Relaxed structures from a DFT study of Ir(hfac)(CO) adsorbed on Ir(211)

They can include metastable forms and reference structures, such as a clean host or a free molecule. Learned potentials proposed many of the starting structures, and made any amorphous part.

A slab (C6F6HIr121O3), relaxed in rev-vdW-DF2 with the first 60 atoms held:
137
Lattice="13.643 0 0 -2.7286 13.3674 0 0 0 25" pbc="T T F"
Ir 6.822 0 6
Ir -0.273 1.337 6
Ir 6.276 2.674 6
Ir -0.819 4.01 6
Ir 5.73 5.347 6
Ir -1.364 6.684 6
Ir 5.184 8.02 6
Ir -1.91 9.357 6
Ir 4.639 10.694 6
Ir -2.456 12.031 6
Ir 2.183 0.446 6.788
Ir 8.732 1.782 6.788
Ir 1.637 3.119 6.788
Ir 8.186 4.456 6.788
Ir 1.091 5.792 6.788
Ir 7.64 7.129 6.788
Ir 0.546 8.466 6.788
Ir 7.094 9.803 6.788
Ir 0 11.139 6.788
Ir 6.549 12.476 6.788
Ir 11.187 0.891 7.575
Ir 4.093 2.228 7.575
Ir 10.642 3.565 7.575
Ir 3.547 4.901 7.575
Ir 10.096 6.238 7.575
Ir 3.002 7.575 7.575
Ir 9.55 8.912 7.575
Ir 2.456 10.248 7.575
Ir 9.004 11.585 7.575
Ir 1.91 12.922 7.575
Ir 0 0 8.363
Ir 6.549 1.337 8.363
Ir -0.546 2.674 8.363
Ir 6.003 4.01 8.363
Ir -1.091 5.347 8.363
Ir 5.457 6.684 8.363
Ir -1.637 8.02 8.363
Ir 4.912 9.357 8.363
Ir -2.183 10.694 8.363
Ir 4.366 12.031 8.363
Ir 9.004 0.446 9.151
Ir 1.91 1.782 9.151
Ir 8.459 3.119 9.151
Ir 1.364 4.456 9.151
Ir 7.913 5.792 9.151
Ir 0.819 7.129 9.151
Ir 7.367 8.466 9.151
Ir 0.273 9.803 9.151
Ir 6.822 11.139 9.151
Ir -0.273 12.476 9.151
Ir 4.366 0.891 9.938
Ir 10.914 2.228 9.938
Ir 3.82 3.565 9.938
Ir 10.369 4.901 9.938
Ir 3.274 6.238 9.938
Ir 9.823 7.575 9.938
Ir 2.729 8.912 9.938
Ir 9.277 10.248 9.938
Ir 2.183 11.585 9.938
Ir 8.732 12.922 9.938
Ir 13.346 1.333 10.722
Ir 6.246 2.666 10.718
Ir 12.798 4.008 10.719
Ir 5.7 5.335 10.722
Ir 12.263 6.682 10.715
Ir 5.157 8.033 10.691
Ir 11.709 9.351 10.72
Ir 4.608 10.691 10.72
Ir 11.166 12.029 10.717
Ir 4.063 13.364 10.716
Ir 1.608 3.117 11.449
Ir 2.15 0.444 11.458
Ir 8.693 1.776 11.457
Ir 8.141 4.451 11.471
Ir 1.06 5.789 11.461
Ir 7.592 7.114 11.47
Ir 0.518 8.462 11.453
Ir 7.064 9.797 11.455
Ir -0.031 11.131 11.459
Ir 6.51 12.469 11.453
Ir 11.192 0.892 12.258
Ir 4.095 2.243 12.268
Ir 10.648 3.568 12.262
Ir 3.525 4.921 12.275
Ir 10.089 6.237 12.259
Ir 3.003 7.578 12.285
Ir 9.554 8.91 12.258
Ir 2.464 10.217 12.302
Ir 9.015 11.587 12.26
Ir 1.918 12.907 12.268
Ir 6.548 1.335 13.128
Ir 12.545 5.346 13.147
Ir 5.437 6.707 13.11
Ir 11.984 8.024 13.148
Ir 4.923 9.355 13.101
Ir 11.457 10.695 13.137
Ir 4.366 12.031 13.138
Ir 10.901 13.36 13.134
Ir -0.541 2.675 13.15
Ir 6.02 3.997 13.182
Ir 8.99 0.437 13.784
Ir 1.895 1.782 13.782
Ir 8.462 3.099 13.788
Ir 1.34 4.434 13.774
Ir 0.755 7.135 13.755
Ir 7.362 8.478 13.785
Ir 0.247 9.796 13.781
Ir 6.806 11.142 13.778
Ir -0.3 12.481 13.781
Ir 7.882 5.799 13.855
Ir 4.265 0.861 14.502
Ir 10.826 2.203 14.503
Ir 3.755 3.531 14.53
Ir 10.273 4.88 14.503
Ir 9.726 7.561 14.506
Ir 9.182 10.237 14.503
Ir 2.067 11.585 14.505
Ir 8.635 12.903 14.503
Ir 3.176 6.195 14.562
Ir 2.697 8.905 14.614
Ir 5.6 5.339 15.356
O 2.607 6.618 16.46
C 2.478 7.951 16.548
O 5.511 7.19 16.575
C 3.656 8.822 16.56
C 5.01 8.317 16.744
C 6.025 4.185 16.759
F 0.134 7.812 16.971
H 3.512 9.803 17.021
F 5.8 10.589 16.962
F 7.243 8.989 17.337
C 1.286 8.35 17.425
C 5.954 9.336 17.452
F 1.123 9.694 17.497
O 6.312 3.441 17.596
F 1.477 7.898 18.689
F 5.639 9.371 18.771

A slab (C6F6HIr121O3), relaxed in rev-vdW-DF2 with the first 60 atoms held:
137
Lattice="13.643 0 0 -2.7286 13.3674 0 0 0 25" pbc="T T F"
Ir 6.822 0 6
Ir -0.273 1.337 6
Ir 6.276 2.674 6
Ir -0.819 4.01 6
Ir 5.73 5.347 6
Ir -1.364 6.684 6
Ir 5.184 8.02 6
Ir -1.91 9.357 6
Ir 4.639 10.694 6
Ir -2.456 12.031 6
Ir 2.183 0.446 6.788
Ir 8.732 1.782 6.788
Ir 1.637 3.119 6.788
Ir 8.186 4.456 6.788
Ir 1.091 5.792 6.788
Ir 7.64 7.129 6.788
Ir 0.546 8.466 6.788
Ir 7.094 9.803 6.788
Ir 0 11.139 6.788
Ir 6.549 12.476 6.788
Ir 11.187 0.891 7.575
Ir 4.093 2.228 7.575
Ir 10.642 3.565 7.575
Ir 3.547 4.901 7.575
Ir 10.096 6.238 7.575
Ir 3.002 7.575 7.575
Ir 9.55 8.912 7.575
Ir 2.456 10.248 7.575
Ir 9.004 11.585 7.575
Ir 1.91 12.922 7.575
Ir 0 0 8.363
Ir 6.549 1.337 8.363
Ir -0.546 2.674 8.363
Ir 6.003 4.01 8.363
Ir -1.091 5.347 8.363
Ir 5.457 6.684 8.363
Ir -1.637 8.02 8.363
Ir 4.912 9.357 8.363
Ir -2.183 10.694 8.363
Ir 4.366 12.031 8.363
Ir 9.004 0.446 9.151
Ir 1.91 1.782 9.151
Ir 8.459 3.119 9.151
Ir 1.364 4.456 9.151
Ir 7.913 5.792 9.151
Ir 0.819 7.129 9.151
Ir 7.367 8.466 9.151
Ir 0.273 9.803 9.151
Ir 6.822 11.139 9.151
Ir -0.273 12.476 9.151
Ir 4.366 0.891 9.938
Ir 10.914 2.228 9.938
Ir 3.82 3.565 9.938
Ir 10.369 4.901 9.938
Ir 3.274 6.238 9.938
Ir 9.823 7.575 9.938
Ir 2.729 8.912 9.938
Ir 9.277 10.248 9.938
Ir 2.183 11.585 9.938
Ir 8.732 12.922 9.938
Ir 13.345 1.334 10.722
Ir 6.253 2.66 10.706
Ir 12.796 4.005 10.727
Ir 5.704 5.338 10.712
Ir 12.26 6.673 10.719
Ir 5.158 8.011 10.724
Ir 11.7 9.353 10.72
Ir 4.612 10.688 10.715
Ir 11.162 12.026 10.721
Ir 4.069 13.354 10.711
Ir 6.514 12.467 11.449
Ir 2.143 0.446 11.461
Ir 8.7 1.772 11.45
Ir 1.605 3.117 11.462
Ir 8.161 4.447 11.456
Ir 1.062 5.785 11.461
Ir 7.602 7.123 11.456
Ir 0.501 8.454 11.468
Ir 7.065 9.796 11.456
Ir -0.038 11.132 11.457
Ir 3.539 4.905 12.248
Ir 11.192 0.908 12.262
Ir 4.095 2.238 12.273
Ir 10.648 3.593 12.299
Ir 10.095 6.228 12.293
Ir 3.002 7.575 12.269
Ir 9.561 8.893 12.293
Ir 2.457 10.25 12.268
Ir 9.013 11.577 12.258
Ir 1.914 12.924 12.26
Ir 6.542 1.321 13.118
Ir 6.026 3.971 13.104
Ir -1.083 5.356 13.146
Ir 5.455 6.702 13.111
Ir 11.981 8.021 13.117
Ir 4.915 9.352 13.127
Ir -2.182 10.692 13.145
Ir 4.359 12.02 13.14
Ir 10.902 13.364 13.136
Ir -0.534 2.683 13.151
Ir 8.978 0.423 13.774
Ir 1.909 1.795 13.79
Ir 8.438 3.065 13.766
Ir 1.358 4.453 13.795
Ir 7.86 5.782 13.777
Ir 0.815 7.124 13.787
Ir 7.362 8.488 13.787
Ir 0.249 9.799 13.783
Ir 6.79 11.143 13.776
Ir -0.298 12.481 13.78
Ir 4.27 0.864 14.504
Ir 10.824 2.162 14.5
Ir 3.805 3.563 14.531
Ir 2.619 8.919 14.509
Ir 9.169 10.266 14.505
Ir 2.07 11.57 14.502
Ir 8.63 12.901 14.498
Ir 10.263 4.846 14.63
Ir 3.184 6.246 14.614
Ir 9.713 7.562 14.569
Ir 5.649 5.384 15.344
C 4.193 6.309 16.393
C 10.411 5.909 16.534
O 9.842 7.135 16.509
F -1.071 6.924 16.634
O 7.323 5.322 16.707
C 9.664 4.676 16.765
C 8.243 4.49 16.924
F 6.633 2.715 16.982
F 12.471 4.78 17.067
H 10.255 3.87 17.205
C 11.808 5.957 17.176
F 8.71 2.145 17.351
C 7.796 3.128 17.519
O 4.018 6.741 17.476
F 11.684 6.228 18.5
F 7.608 3.289 18.851

A slab (C6F6HIr121O3), relaxed in rev-vdW-DF2 with the first 60 atoms held:
137
Lattice="13.643 0 0 -2.7286 13.3674 0 0 0 25" pbc="T T F"
Ir 6.822 0 6
Ir -0.273 1.337 6
Ir 6.276 2.674 6
Ir -0.819 4.01 6
Ir 5.73 5.347 6
Ir -1.364 6.684 6
Ir 5.184 8.02 6
Ir -1.91 9.357 6
Ir 4.639 10.694 6
Ir -2.456 12.031 6
Ir 2.183 0.446 6.788
Ir 8.732 1.782 6.788
Ir 1.637 3.119 6.788
Ir 8.186 4.456 6.788
Ir 1.091 5.792 6.788
Ir 7.64 7.129 6.788
Ir 0.546 8.466 6.788
Ir 7.094 9.803 6.788
Ir 0 11.139 6.788
Ir 6.549 12.476 6.788
Ir 11.187 0.891 7.575
Ir 4.093 2.228 7.575
Ir 10.642 3.565 7.575
Ir 3.547 4.901 7.575
Ir 10.096 6.238 7.575
Ir 3.002 7.575 7.575
Ir 9.55 8.912 7.575
Ir 2.456 10.248 7.575
Ir 9.004 11.585 7.575
Ir 1.91 12.922 7.575
Ir 0 0 8.363
Ir 6.549 1.337 8.363
Ir -0.546 2.674 8.363
Ir 6.003 4.01 8.363
Ir -1.091 5.347 8.363
Ir 5.457 6.684 8.363
Ir -1.637 8.02 8.363
Ir 4.912 9.357 8.363
Ir -2.183 10.694 8.363
Ir 4.366 12.031 8.363
Ir 9.004 0.446 9.151
Ir 1.91 1.782 9.151
Ir 8.459 3.119 9.151
Ir 1.364 4.456 9.151
Ir 7.913 5.792 9.151
Ir 0.819 7.129 9.151
Ir 7.367 8.466 9.151
Ir 0.273 9.803 9.151
Ir 6.822 11.139 9.151
Ir -0.273 12.476 9.151
Ir 4.366 0.891 9.938
Ir 10.914 2.228 9.938
Ir 3.82 3.565 9.938
Ir 10.369 4.901 9.938
Ir 3.274 6.238 9.938
Ir 9.823 7.575 9.938
Ir 2.729 8.912 9.938
Ir 9.277 10.248 9.938
Ir 2.183 11.585 9.938
Ir 8.732 12.922 9.938
Ir 6.794 0 10.731
Ir 13.346 1.335 10.719
Ir 6.249 2.678 10.701
Ir 12.804 4.008 10.715
Ir 5.711 5.341 10.719
Ir 12.254 6.677 10.715
Ir 5.162 8.013 10.718
Ir 11.704 9.352 10.718
Ir 4.617 10.695 10.72
Ir 11.156 12.022 10.72
Ir 2.141 0.434 11.46
Ir 8.686 1.786 11.487
Ir 1.607 3.109 11.454
Ir 8.156 4.432 11.485
Ir 1.058 5.785 11.456
Ir 7.607 7.115 11.455
Ir 0.508 8.458 11.454
Ir 7.065 9.803 11.455
Ir -0.034 11.131 11.456
Ir 6.508 12.488 11.496
Ir 1.897 12.921 12.245
Ir 11.167 0.891 12.268
Ir 4.096 2.221 12.274
Ir 10.638 3.56 12.257
Ir 3.564 4.901 12.268
Ir 10.1 6.223 12.258
Ir 3.012 7.572 12.263
Ir 9.547 8.925 12.256
Ir 2.453 10.253 12.271
Ir 9.007 11.616 12.296
Ir 13.633 0.001 13.136
Ir 6.539 1.352 13.135
Ir -0.539 2.681 13.104
Ir 6.01 4.001 13.122
Ir -1.089 5.338 13.138
Ir 5.454 6.679 13.146
Ir 11.984 8.006 13.127
Ir 4.914 9.352 13.137
Ir 4.375 11.99 13.131
Ir 11.459 10.693 13.152
Ir 8.987 0.448 13.828
Ir 1.892 1.775 13.778
Ir 1.345 4.446 13.777
Ir 7.888 5.791 13.782
Ir 0.789 7.125 13.777
Ir 7.343 8.449 13.779
Ir 0.226 9.778 13.771
Ir 6.831 11.113 13.787
Ir -0.304 12.464 13.776
Ir 8.461 3.109 13.966
Ir 4.268 0.887 14.536
Ir 10.964 2.275 14.531
Ir 3.703 3.545 14.508
Ir 10.298 4.966 14.5
Ir 3.164 6.218 14.503
Ir 9.724 7.569 14.498
Ir 2.608 8.884 14.5
Ir 9.195 10.201 14.505
Ir 2.099 11.539 14.522
Ir 8.685 12.912 14.585
Ir 3.727 13.31 15.454
O 8.335 0.846 15.85
C 8.582 2.221 16
C 10.017 2.417 16.42
O 10.978 0.081 16.478
C 11.078 1.427 16.541
F 6.335 2.852 16.661
F -0.216 1.236 16.921
H 10.207 3.357 16.948
C 7.634 2.878 17.023
F 7.975 4.171 17.232
C 3.236 12.782 17.164
F 12.524 3.186 17.33
C 12.309 1.847 17.361
F 7.727 2.234 18.217
O 2.881 12.482 18.222
F 12.132 1.497 18.658

A slab (C6F6HIr121O3), relaxed in rev-vdW-DF2 with the first 60 atoms held:
137
Lattice="13.643 0 0 -2.7286 13.3674 0 0 0 25" pbc="T T F"
Ir 6.822 0 6
Ir -0.273 1.337 6
Ir 6.276 2.674 6
Ir -0.819 4.01 6
Ir 5.73 5.347 6
Ir -1.364 6.684 6
Ir 5.184 8.02 6
Ir -1.91 9.357 6
Ir 4.639 10.694 6
Ir -2.456 12.031 6
Ir 2.183 0.446 6.788
Ir 8.732 1.782 6.788
Ir 1.637 3.119 6.788
Ir 8.186 4.456 6.788
Ir 1.091 5.792 6.788
Ir 7.64 7.129 6.788
Ir 0.546 8.466 6.788
Ir 7.094 9.803 6.788
Ir 0 11.139 6.788
Ir 6.549 12.476 6.788
Ir 11.187 0.891 7.575
Ir 4.093 2.228 7.575
Ir 10.642 3.565 7.575
Ir 3.547 4.901 7.575
Ir 10.096 6.238 7.575
Ir 3.002 7.575 7.575
Ir 9.55 8.912 7.575
Ir 2.456 10.248 7.575
Ir 9.004 11.585 7.575
Ir 1.91 12.922 7.575
Ir 0 0 8.363
Ir 6.549 1.337 8.363
Ir -0.546 2.674 8.363
Ir 6.003 4.01 8.363
Ir -1.091 5.347 8.363
Ir 5.457 6.684 8.363
Ir -1.637 8.02 8.363
Ir 4.912 9.357 8.363
Ir -2.183 10.694 8.363
Ir 4.366 12.031 8.363
Ir 9.004 0.446 9.151
Ir 1.91 1.782 9.151
Ir 8.459 3.119 9.151
Ir 1.364 4.456 9.151
Ir 7.913 5.792 9.151
Ir 0.819 7.129 9.151
Ir 7.367 8.466 9.151
Ir 0.273 9.803 9.151
Ir 6.822 11.139 9.151
Ir -0.273 12.476 9.151
Ir 4.366 0.891 9.938
Ir 10.914 2.228 9.938
Ir 3.82 3.565 9.938
Ir 10.369 4.901 9.938
Ir 3.274 6.238 9.938
Ir 9.823 7.575 9.938
Ir 2.729 8.912 9.938
Ir 9.277 10.248 9.938
Ir 2.183 11.585 9.938
Ir 8.732 12.922 9.938
Ir 13.344 1.334 10.722
Ir 6.251 2.66 10.703
Ir 12.797 4.003 10.723
Ir 5.706 5.337 10.727
Ir 12.253 6.673 10.719
Ir 5.158 8.012 10.726
Ir 11.7 9.356 10.716
Ir 4.612 10.689 10.717
Ir 11.162 12.029 10.719
Ir 4.068 13.357 10.713
Ir 8.699 1.773 11.449
Ir 6.512 12.468 11.45
Ir 2.146 0.445 11.459
Ir 1.604 3.115 11.456
Ir 8.149 4.447 11.468
Ir 1.061 5.786 11.456
Ir 7.605 7.12 11.459
Ir 0.5 8.455 11.46
Ir 7.063 9.796 11.454
Ir -0.04 11.134 11.457
Ir 3.541 4.895 12.241
Ir 11.189 0.905 12.259
Ir 4.098 2.24 12.274
Ir 10.645 3.589 12.291
Ir 10.094 6.228 12.285
Ir 3 7.571 12.27
Ir 9.562 8.897 12.289
Ir 2.457 10.254 12.261
Ir 9.012 11.577 12.257
Ir 1.916 12.925 12.263
Ir 6.542 1.332 13.124
Ir -1.078 5.357 13.134
Ir 5.461 6.716 13.132
Ir 11.98 8.028 13.107
Ir 4.913 9.359 13.137
Ir 11.458 10.695 13.143
Ir 4.357 12.027 13.141
Ir 10.899 13.362 13.134
Ir -0.538 2.681 13.151
Ir 6.029 3.992 13.181
Ir 8.977 0.426 13.775
Ir 1.893 1.789 13.784
Ir 8.443 3.068 13.77
Ir 1.351 4.456 13.779
Ir 7.892 5.796 13.792
Ir 0.796 7.135 13.776
Ir 7.366 8.482 13.788
Ir 0.249 9.794 13.781
Ir 6.789 11.143 13.776
Ir -0.3 12.479 13.779
Ir 4.258 0.864 14.502
Ir 10.829 2.162 14.497
Ir 3.768 3.548 14.541
Ir 3.198 6.236 14.519
Ir 2.618 8.899 14.503
Ir 9.17 10.266 14.505
Ir 2.07 11.565 14.501
Ir 8.628 12.9 14.497
Ir 10.325 4.85 14.609
Ir 9.73 7.575 14.566
Ir 5.442 5.308 15.481
O 7.539 5.406 16.422
C 10.568 5.922 16.491
O 10.014 7.156 16.489
F -0.906 6.923 16.592
C 9.81 4.696 16.741
C 8.383 4.559 16.815
F 6.729 2.821 16.912
F 12.625 4.771 16.985
C 4.643 5.803 17.083
C 11.971 5.949 17.12
H 10.373 3.895 17.224
F 8.749 2.277 17.536
C 7.846 3.28 17.507
O 4.148 6.076 18.092
F 11.86 6.197 18.451
F 7.535 3.596 18.789

A slab (C6F6HIr121O3), relaxed in rev-vdW-DF2 with the first 60 atoms held:
137
Lattice="13.643 0 0 -2.7286 13.3674 0 0 0 25" pbc="T T F"
Ir 6.822 0 6
Ir -0.273 1.337 6
Ir 6.276 2.674 6
Ir -0.819 4.01 6
Ir 5.73 5.347 6
Ir -1.364 6.684 6
Ir 5.184 8.02 6
Ir -1.91 9.357 6
Ir 4.639 10.694 6
Ir -2.456 12.031 6
Ir 2.183 0.446 6.788
Ir 8.732 1.782 6.788
Ir 1.637 3.119 6.788
Ir 8.186 4.456 6.788
Ir 1.091 5.792 6.788
Ir 7.64 7.129 6.788
Ir 0.546 8.466 6.788
Ir 7.094 9.803 6.788
Ir 0 11.139 6.788
Ir 6.549 12.476 6.788
Ir 11.187 0.891 7.575
Ir 4.093 2.228 7.575
Ir 10.642 3.565 7.575
Ir 3.547 4.901 7.575
Ir 10.096 6.238 7.575
Ir 3.002 7.575 7.575
Ir 9.55 8.912 7.575
Ir 2.456 10.248 7.575
Ir 9.004 11.585 7.575
Ir 1.91 12.922 7.575
Ir 0 0 8.363
Ir 6.549 1.337 8.363
Ir -0.546 2.674 8.363
Ir 6.003 4.01 8.363
Ir -1.091 5.347 8.363
Ir 5.457 6.684 8.363
Ir -1.637 8.02 8.363
Ir 4.912 9.357 8.363
Ir -2.183 10.694 8.363
Ir 4.366 12.031 8.363
Ir 9.004 0.446 9.151
Ir 1.91 1.782 9.151
Ir 8.459 3.119 9.151
Ir 1.364 4.456 9.151
Ir 7.913 5.792 9.151
Ir 0.819 7.129 9.151
Ir 7.367 8.466 9.151
Ir 0.273 9.803 9.151
Ir 6.822 11.139 9.151
Ir -0.273 12.476 9.151
Ir 4.366 0.891 9.938
Ir 10.914 2.228 9.938
Ir 3.82 3.565 9.938
Ir 10.369 4.901 9.938
Ir 3.274 6.238 9.938
Ir 9.823 7.575 9.938
Ir 2.729 8.912 9.938
Ir 9.277 10.248 9.938
Ir 2.183 11.585 9.938
Ir 8.732 12.922 9.938
Ir 13.347 1.329 10.721
Ir 6.248 2.67 10.713
Ir 12.803 4.002 10.717
Ir 5.704 5.343 10.719
Ir 12.255 6.672 10.715
Ir 5.155 8.018 10.722
Ir 11.708 9.357 10.723
Ir 4.618 10.69 10.725
Ir 11.164 12.043 10.69
Ir 4.068 13.356 10.724
Ir 2.152 0.425 11.481
Ir 8.687 1.771 11.463
Ir 1.611 3.099 11.457
Ir 8.15 4.452 11.457
Ir 1.058 5.783 11.452
Ir 7.603 7.123 11.457
Ir 0.501 8.465 11.466
Ir 7.06 9.795 11.459
Ir -0.037 11.137 11.481
Ir 6.521 12.466 11.456
Ir 9.54 8.914 12.243
Ir 11.193 0.896 12.267
Ir 4.108 2.208 12.28
Ir 10.648 3.56 12.262
Ir 3.553 4.894 12.254
Ir 10.093 6.245 12.265
Ir 3.004 7.589 12.264
Ir 2.449 10.274 12.293
Ir 9.013 11.583 12.27
Ir 1.893 12.917 12.279
Ir 6.544 1.333 13.124
Ir -0.538 2.665 13.142
Ir 5.996 4 13.129
Ir 12.549 5.335 13.133
Ir 5.459 6.687 13.144
Ir 12.007 7.979 13.148
Ir 4.912 9.368 13.147
Ir -2.189 10.726 13.123
Ir 4.355 12.034 13.134
Ir 10.912 13.362 13.116
Ir 8.991 0.436 13.781
Ir 1.916 1.781 13.78
Ir 8.437 3.124 13.782
Ir 1.34 4.443 13.778
Ir 7.883 5.782 13.78
Ir 0.814 7.089 13.784
Ir 7.363 8.457 13.788
Ir 0.249 9.742 13.798
Ir 6.805 11.133 13.786
Ir -0.343 12.463 13.946
Ir 10.808 2.21 14.504
Ir 3.726 3.585 14.497
Ir 10.264 4.875 14.502
Ir 3.187 6.21 14.499
Ir 9.762 7.569 14.518
Ir 2.645 8.847 14.506
Ir 9.203 10.238 14.524
Ir 8.627 12.906 14.51
Ir 4.336 0.925 14.555
Ir 2.073 11.54 14.587
Ir 11.643 9.332 15.352
C -0.503 11.963 16.085
O 4.7 0.502 16.449
O -1.255 10.857 16.415
C 0.956 11.624 16.415
C 2.073 12.527 16.563
F 2.022 0.969 16.742
C 11.741 8.101 16.764
F -2.489 13.098 16.805
H 1.038 10.683 16.968
F 4.399 12.669 17.046
C -1.148 13.078 16.971
C 3.237 12.136 17.477
O 11.835 7.31 17.6
F 3.396 10.791 17.554
F -0.898 12.811 18.277
F 3.014 12.592 18.731
